Relaxed structures from a DFT study of O3 adsorbed on Ir(111) precovered with 5.8 O per nm²

They can include metastable forms and reference structures, such as a clean host or a free molecule. Learned potentials proposed many of the starting structures, and made any amorphous part.

A slab (Ir96O9), relaxed in rev-vdW-DF2 with the first 64 atoms held:
105
Lattice="10.9144 0 0 -5.4572 9.4522 0 0 0 27.5" pbc="T T F"
Ir 1.364 0.788 6
Ir 4.093 0.788 6
Ir 6.822 0.788 6
Ir 9.55 0.788 6
Ir 0 3.151 6
Ir 2.729 3.151 6
Ir 5.457 3.151 6
Ir 8.186 3.151 6
Ir -1.364 5.514 6
Ir 1.364 5.514 6
Ir 4.093 5.514 6
Ir 6.822 5.514 6
Ir -2.729 7.877 6
Ir 0 7.877 6
Ir 2.729 7.877 6
Ir 5.457 7.877 6
Ir 0 0 8.228
Ir 2.729 0 8.228
Ir 5.457 0 8.228
Ir 8.186 0 8.228
Ir -1.364 2.363 8.228
Ir 1.364 2.363 8.228
Ir 4.093 2.363 8.228
Ir 6.822 2.363 8.228
Ir -2.729 4.726 8.228
Ir 0 4.726 8.228
Ir 2.729 4.726 8.228
Ir 5.457 4.726 8.228
Ir -4.093 7.089 8.228
Ir -1.364 7.089 8.228
Ir 1.364 7.089 8.228
Ir 4.093 7.089 8.228
Ir 0 1.575 10.456
Ir 2.729 1.575 10.456
Ir 5.457 1.575 10.456
Ir 8.186 1.575 10.456
Ir -1.364 3.938 10.456
Ir 1.364 3.938 10.456
Ir 4.093 3.938 10.456
Ir 6.822 3.938 10.456
Ir -2.729 6.301 10.456
Ir 0 6.301 10.456
Ir 2.729 6.301 10.456
Ir 5.457 6.301 10.456
Ir -4.093 8.665 10.456
Ir -1.364 8.665 10.456
Ir 1.364 8.665 10.456
Ir 4.093 8.665 10.456
Ir 1.364 0.788 12.684
Ir 4.093 0.788 12.684
Ir 6.822 0.788 12.684
Ir 9.55 0.788 12.684
Ir 0 3.151 12.684
Ir 2.729 3.151 12.684
Ir 5.457 3.151 12.684
Ir 8.186 3.151 12.684
Ir -1.364 5.514 12.684
Ir 1.364 5.514 12.684
Ir 4.093 5.514 12.684
Ir 6.822 5.514 12.684
Ir -2.729 7.877 12.684
Ir 0 7.877 12.684
Ir 2.729 7.877 12.684
Ir 5.457 7.877 12.684
Ir 0.002 -0.001 14.87
Ir 5.457 0.014 14.901
Ir 1.36 2.361 14.918
Ir 4.099 2.362 14.882
Ir 6.818 2.357 14.945
Ir 9.551 2.36 14.865
Ir -0.009 4.73 14.917
Ir 2.745 4.714 14.902
Ir 5.455 4.718 14.947
Ir 8.182 4.723 14.866
Ir -1.363 7.07 14.911
Ir 1.369 7.089 14.868
Ir 4.095 7.087 14.937
Ir 6.819 7.088 14.868
Ir -2.728 9.438 14.917
Ir 2.733 9.449 14.938
Ir 2.709 1.548 17.064
Ir 5.432 1.543 17.131
Ir 0.051 1.595 17.141
Ir -1.357 3.93 17.128
Ir 1.335 3.875 17.11
Ir 4.062 3.912 17.131
Ir -2.72 6.298 17.138
Ir 2.729 6.274 17.128
Ir -1.419 8.647 17.11
Ir -4.042 8.679 17.143
Ir 1.35 8.661 17.127
Ir 8.15 1.532 17.189
Ir 6.799 3.909 17.165
Ir -0.073 6.247 17.21
Ir 5.413 6.27 17.187
Ir 4.028 8.611 17.194
O 9.618 0.801 18.415
O 8.214 3.149 18.432
O 1.41 5.45 18.425
O 6.841 5.522 18.43
O -0.021 7.933 18.428
O 5.51 7.91 18.42
O 5.18 1.626 19.101
O 4.021 3.656 19.098
O 3.93 2.251 19.414

A slab (Ir96O9), relaxed in rev-vdW-DF2 with the first 64 atoms held:
105
Lattice="10.9144 0 0 -5.4572 9.4522 0 0 0 27.5" pbc="T T F"
Ir 1.364 0.788 6
Ir 4.093 0.788 6
Ir 6.822 0.788 6
Ir 9.55 0.788 6
Ir 0 3.151 6
Ir 2.729 3.151 6
Ir 5.457 3.151 6
Ir 8.186 3.151 6
Ir -1.364 5.514 6
Ir 1.364 5.514 6
Ir 4.093 5.514 6
Ir 6.822 5.514 6
Ir -2.729 7.877 6
Ir 0 7.877 6
Ir 2.729 7.877 6
Ir 5.457 7.877 6
Ir 0 0 8.228
Ir 2.729 0 8.228
Ir 5.457 0 8.228
Ir 8.186 0 8.228
Ir -1.364 2.363 8.228
Ir 1.364 2.363 8.228
Ir 4.093 2.363 8.228
Ir 6.822 2.363 8.228
Ir -2.729 4.726 8.228
Ir 0 4.726 8.228
Ir 2.729 4.726 8.228
Ir 5.457 4.726 8.228
Ir -4.093 7.089 8.228
Ir -1.364 7.089 8.228
Ir 1.364 7.089 8.228
Ir 4.093 7.089 8.228
Ir 0 1.575 10.456
Ir 2.729 1.575 10.456
Ir 5.457 1.575 10.456
Ir 8.186 1.575 10.456
Ir -1.364 3.938 10.456
Ir 1.364 3.938 10.456
Ir 4.093 3.938 10.456
Ir 6.822 3.938 10.456
Ir -2.729 6.301 10.456
Ir 0 6.301 10.456
Ir 2.729 6.301 10.456
Ir 5.457 6.301 10.456
Ir -4.093 8.665 10.456
Ir -1.364 8.665 10.456
Ir 1.364 8.665 10.456
Ir 4.093 8.665 10.456
Ir 1.364 0.788 12.684
Ir 4.093 0.788 12.684
Ir 6.822 0.788 12.684
Ir 9.55 0.788 12.684
Ir 0 3.151 12.684
Ir 2.729 3.151 12.684
Ir 5.457 3.151 12.684
Ir 8.186 3.151 12.684
Ir -1.364 5.514 12.684
Ir 1.364 5.514 12.684
Ir 4.093 5.514 12.684
Ir 6.822 5.514 12.684
Ir -2.729 7.877 12.684
Ir 0 7.877 12.684
Ir 2.729 7.877 12.684
Ir 5.457 7.877 12.684
Ir 2.743 0.018 14.931
Ir 5.455 0.012 14.939
Ir 8.185 -0.001 14.921
Ir 4.135 2.343 14.918
Ir -1.355 2.362 14.86
Ir 1.384 2.352 14.926
Ir -2.739 4.744 14.894
Ir -0.012 4.732 14.901
Ir 2.756 4.703 14.89
Ir 5.452 4.703 14.928
Ir -1.364 7.078 14.913
Ir 1.372 7.086 14.856
Ir 4.097 7.077 14.916
Ir 6.816 7.09 14.871
Ir -5.435 9.443 14.897
Ir 6.827 2.353 14.956
Ir 0.047 1.568 17.124
Ir -1.359 3.949 17.127
Ir 1.289 3.924 17.06
Ir 2.792 6.288 17.147
Ir 5.392 6.31 17.148
Ir 1.411 8.627 17.099
Ir 4.117 8.591 17.11
Ir -4.085 8.672 17.109
Ir 5.501 1.542 17.178
Ir 8.225 1.517 17.162
Ir 2.698 1.637 17.165
Ir 4.061 3.907 17.151
Ir 6.784 3.939 17.159
Ir -2.719 6.301 17.224
Ir -0.027 6.251 17.192
Ir -1.391 8.697 17.156
O 9.644 0.711 18.43
O 8.228 3.151 18.411
O 1.453 5.461 18.42
O 6.716 5.54 18.447
O 0.062 7.905 18.412
O -2.789 7.949 18.476
O 5.613 1.476 18.941
O 2.976 2.212 19.043
O 3.687 3.416 19.033

A slab (Ir96O9), relaxed in rev-vdW-DF2 with the first 64 atoms held:
105
Lattice="10.9144 0 0 -5.4572 9.4522 0 0 0 27.5" pbc="T T F"
Ir 1.364 0.788 6
Ir 4.093 0.788 6
Ir 6.822 0.788 6
Ir 9.55 0.788 6
Ir 0 3.151 6
Ir 2.729 3.151 6
Ir 5.457 3.151 6
Ir 8.186 3.151 6
Ir -1.364 5.514 6
Ir 1.364 5.514 6
Ir 4.093 5.514 6
Ir 6.822 5.514 6
Ir -2.729 7.877 6
Ir 0 7.877 6
Ir 2.729 7.877 6
Ir 5.457 7.877 6
Ir 0 0 8.228
Ir 2.729 0 8.228
Ir 5.457 0 8.228
Ir 8.186 0 8.228
Ir -1.364 2.363 8.228
Ir 1.364 2.363 8.228
Ir 4.093 2.363 8.228
Ir 6.822 2.363 8.228
Ir -2.729 4.726 8.228
Ir 0 4.726 8.228
Ir 2.729 4.726 8.228
Ir 5.457 4.726 8.228
Ir -4.093 7.089 8.228
Ir -1.364 7.089 8.228
Ir 1.364 7.089 8.228
Ir 4.093 7.089 8.228
Ir 0 1.575 10.456
Ir 2.729 1.575 10.456
Ir 5.457 1.575 10.456
Ir 8.186 1.575 10.456
Ir -1.364 3.938 10.456
Ir 1.364 3.938 10.456
Ir 4.093 3.938 10.456
Ir 6.822 3.938 10.456
Ir -2.729 6.301 10.456
Ir 0 6.301 10.456
Ir 2.729 6.301 10.456
Ir 5.457 6.301 10.456
Ir -4.093 8.665 10.456
Ir -1.364 8.665 10.456
Ir 1.364 8.665 10.456
Ir 4.093 8.665 10.456
Ir 1.364 0.788 12.684
Ir 4.093 0.788 12.684
Ir 6.822 0.788 12.684
Ir 9.55 0.788 12.684
Ir 0 3.151 12.684
Ir 2.729 3.151 12.684
Ir 5.457 3.151 12.684
Ir 8.186 3.151 12.684
Ir -1.364 5.514 12.684
Ir 1.364 5.514 12.684
Ir 4.093 5.514 12.684
Ir 6.822 5.514 12.684
Ir -2.729 7.877 12.684
Ir 0 7.877 12.684
Ir 2.729 7.877 12.684
Ir 5.457 7.877 12.684
Ir 5.472 0.009 14.929
Ir 1.36 2.349 14.906
Ir 4.101 2.365 14.886
Ir 9.55 2.361 14.863
Ir -0.012 4.731 14.905
Ir 2.748 4.729 14.925
Ir 5.454 4.717 14.948
Ir 8.181 4.719 14.863
Ir -1.38 7.074 14.891
Ir 1.364 7.083 14.864
Ir 4.105 7.089 14.93
Ir 6.821 7.088 14.862
Ir -2.726 9.443 14.914
Ir 2.729 9.448 14.946
Ir 5.447 9.449 14.903
Ir 6.818 2.358 14.954
Ir 5.442 1.547 17.135
Ir 0.066 1.612 17.137
Ir 2.723 1.557 17.059
Ir 1.337 3.943 17.054
Ir 4.038 3.932 17.128
Ir -1.308 3.971 17.143
Ir -0.048 6.244 17.132
Ir 2.699 6.236 17.13
Ir -2.719 6.296 17.127
Ir -1.419 8.641 17.105
Ir -4.006 8.693 17.139
Ir 8.173 1.577 17.188
Ir 6.81 3.923 17.17
Ir 5.461 6.26 17.185
Ir 1.339 8.663 17.192
Ir 4.106 8.654 17.216
O 9.635 0.869 18.436
O 8.247 3.188 18.427
O -0.086 7.836 18.423
O 5.572 7.901 18.417
O 6.865 5.516 18.452
O 2.678 7.745 18.452
O 5.16 1.625 19.095
O 3.988 3.644 19.102
O 3.883 2.245 19.386

A slab (Ir96O9), relaxed in rev-vdW-DF2 with the first 64 atoms held:
105
Lattice="10.9144 0 0 -5.4572 9.4522 0 0 0 27.5" pbc="T T F"
Ir 1.364 0.788 6
Ir 4.093 0.788 6
Ir 6.822 0.788 6
Ir 9.55 0.788 6
Ir 0 3.151 6
Ir 2.729 3.151 6
Ir 5.457 3.151 6
Ir 8.186 3.151 6
Ir -1.364 5.514 6
Ir 1.364 5.514 6
Ir 4.093 5.514 6
Ir 6.822 5.514 6
Ir -2.729 7.877 6
Ir 0 7.877 6
Ir 2.729 7.877 6
Ir 5.457 7.877 6
Ir 0 0 8.228
Ir 2.729 0 8.228
Ir 5.457 0 8.228
Ir 8.186 0 8.228
Ir -1.364 2.363 8.228
Ir 1.364 2.363 8.228
Ir 4.093 2.363 8.228
Ir 6.822 2.363 8.228
Ir -2.729 4.726 8.228
Ir 0 4.726 8.228
Ir 2.729 4.726 8.228
Ir 5.457 4.726 8.228
Ir -4.093 7.089 8.228
Ir -1.364 7.089 8.228
Ir 1.364 7.089 8.228
Ir 4.093 7.089 8.228
Ir 0 1.575 10.456
Ir 2.729 1.575 10.456
Ir 5.457 1.575 10.456
Ir 8.186 1.575 10.456
Ir -1.364 3.938 10.456
Ir 1.364 3.938 10.456
Ir 4.093 3.938 10.456
Ir 6.822 3.938 10.456
Ir -2.729 6.301 10.456
Ir 0 6.301 10.456
Ir 2.729 6.301 10.456
Ir 5.457 6.301 10.456
Ir -4.093 8.665 10.456
Ir -1.364 8.665 10.456
Ir 1.364 8.665 10.456
Ir 4.093 8.665 10.456
Ir 1.364 0.788 12.684
Ir 4.093 0.788 12.684
Ir 6.822 0.788 12.684
Ir 9.55 0.788 12.684
Ir 0 3.151 12.684
Ir 2.729 3.151 12.684
Ir 5.457 3.151 12.684
Ir 8.186 3.151 12.684
Ir -1.364 5.514 12.684
Ir 1.364 5.514 12.684
Ir 4.093 5.514 12.684
Ir 6.822 5.514 12.684
Ir -2.729 7.877 12.684
Ir 0 7.877 12.684
Ir 2.729 7.877 12.684
Ir 5.457 7.877 12.684
Ir 0.008 0.02 14.907
Ir 2.73 0.011 14.93
Ir 5.454 0.03 14.884
Ir 4.095 2.397 14.912
Ir 6.812 2.353 14.937
Ir 9.545 2.357 14.864
Ir -2.717 4.704 14.891
Ir 0.008 4.734 14.899
Ir 2.738 4.705 14.945
Ir 5.433 4.727 14.941
Ir -4.087 7.089 14.86
Ir -1.362 7.069 14.892
Ir 1.372 7.089 14.856
Ir 4.1 7.095 14.92
Ir 2.725 9.436 14.924
Ir 1.378 2.353 14.953
Ir 8.125 1.575 17.131
Ir -1.358 3.917 17.121
Ir 6.896 3.875 17.112
Ir -2.7 6.251 17.125
Ir 2.743 6.347 17.113
Ir -1.395 8.584 17.059
Ir -4.031 8.665 17.138
Ir 1.339 8.678 17.121
Ir 2.781 1.501 17.16
Ir 0.027 1.564 17.201
Ir 5.453 1.567 17.157
Ir 1.366 3.886 17.177
Ir 4.1 3.965 17.167
Ir -0.051 6.295 17.197
Ir 5.449 6.319 17.162
Ir 4.029 8.622 17.189
O 9.468 0.787 18.423
O 1.435 5.54 18.402
O 6.858 5.457 18.409
O 5.524 7.922 18.439
O -0.038 3.159 18.477
O -0.024 7.952 18.45
O 4.138 4.108 18.928
O 3.427 1.431 19.039
O 4.819 1.444 19.032

A slab (Ir96O9), relaxed in rev-vdW-DF2 with the first 64 atoms held:
105
Lattice="10.9144 0 0 -5.4572 9.4522 0 0 0 27.5" pbc="T T F"
Ir 1.364 0.788 6
Ir 4.093 0.788 6
Ir 6.822 0.788 6
Ir 9.55 0.788 6
Ir 0 3.151 6
Ir 2.729 3.151 6
Ir 5.457 3.151 6
Ir 8.186 3.151 6
Ir -1.364 5.514 6
Ir 1.364 5.514 6
Ir 4.093 5.514 6
Ir 6.822 5.514 6
Ir -2.729 7.877 6
Ir 0 7.877 6
Ir 2.729 7.877 6
Ir 5.457 7.877 6
Ir 0 0 8.228
Ir 2.729 0 8.228
Ir 5.457 0 8.228
Ir 8.186 0 8.228
Ir -1.364 2.363 8.228
Ir 1.364 2.363 8.228
Ir 4.093 2.363 8.228
Ir 6.822 2.363 8.228
Ir -2.729 4.726 8.228
Ir 0 4.726 8.228
Ir 2.729 4.726 8.228
Ir 5.457 4.726 8.228
Ir -4.093 7.089 8.228
Ir -1.364 7.089 8.228
Ir 1.364 7.089 8.228
Ir 4.093 7.089 8.228
Ir 0 1.575 10.456
Ir 2.729 1.575 10.456
Ir 5.457 1.575 10.456
Ir 8.186 1.575 10.456
Ir -1.364 3.938 10.456
Ir 1.364 3.938 10.456
Ir 4.093 3.938 10.456
Ir 6.822 3.938 10.456
Ir -2.729 6.301 10.456
Ir 0 6.301 10.456
Ir 2.729 6.301 10.456
Ir 5.457 6.301 10.456
Ir -4.093 8.665 10.456
Ir -1.364 8.665 10.456
Ir 1.364 8.665 10.456
Ir 4.093 8.665 10.456
Ir 1.364 0.788 12.684
Ir 4.093 0.788 12.684
Ir 6.822 0.788 12.684
Ir 9.55 0.788 12.684
Ir 0 3.151 12.684
Ir 2.729 3.151 12.684
Ir 5.457 3.151 12.684
Ir 8.186 3.151 12.684
Ir -1.364 5.514 12.684
Ir 1.364 5.514 12.684
Ir 4.093 5.514 12.684
Ir 6.822 5.514 12.684
Ir -2.729 7.877 12.684
Ir 0 7.877 12.684
Ir 2.729 7.877 12.684
Ir 5.457 7.877 12.684
Ir 5.459 0.017 14.903
Ir -1.35 2.352 14.895
Ir 1.369 2.379 14.895
Ir 4.088 2.354 14.913
Ir 6.808 2.369 14.927
Ir -0.01 4.733 14.915
Ir 2.75 4.718 14.903
Ir 5.462 4.721 14.937
Ir 8.185 4.723 14.865
Ir -4.095 7.104 14.904
Ir -1.363 7.072 14.916
Ir 1.369 7.091 14.868
Ir 4.093 7.071 14.925
Ir -2.724 9.435 14.915
Ir 2.727 9.448 14.914
Ir 5.452 9.45 14.869
Ir 8.222 1.505 17.123
Ir 0.03 1.578 17.107
Ir 2.733 1.577 17.092
Ir 5.445 1.563 17.134
Ir -1.338 3.898 17.121
Ir 1.354 3.938 17.096
Ir 4.079 3.907 17.145
Ir -2.705 6.299 17.142
Ir 2.735 6.274 17.123
Ir -1.362 8.639 17.101
Ir 1.407 8.699 17.141
Ir 4.017 8.669 17.132
Ir 6.826 3.921 17.158
Ir -0.054 6.247 17.217
Ir 5.415 6.264 17.183
Ir -4.039 8.67 17.199
O 8.234 3.067 18.42
O 6.86 5.527 18.441
O 0.034 7.943 18.423
O 5.379 7.908 18.409
O 1.384 0.864 18.458
O 1.417 5.468 18.453
O 5.351 1.699 19.114
O 4.167 3.737 19.126
O 4.186 2.389 19.575
